Relaxed crystal structures

ScCoAl (Cmcm), relaxed in r2SCAN:
{"group": "Cmcm", "cell": {"a": 5.063, "b": 8.834, "c": 8.33}, "sites": [["Sc", "8f", 0, 0.3363, 0.0643], ["Co", "8g", 0.2652, 0.078, 0.25], ["Al", "4a", 0, 0, 0], ["Al", "4c", 0, 0.8236, 0.25]]}
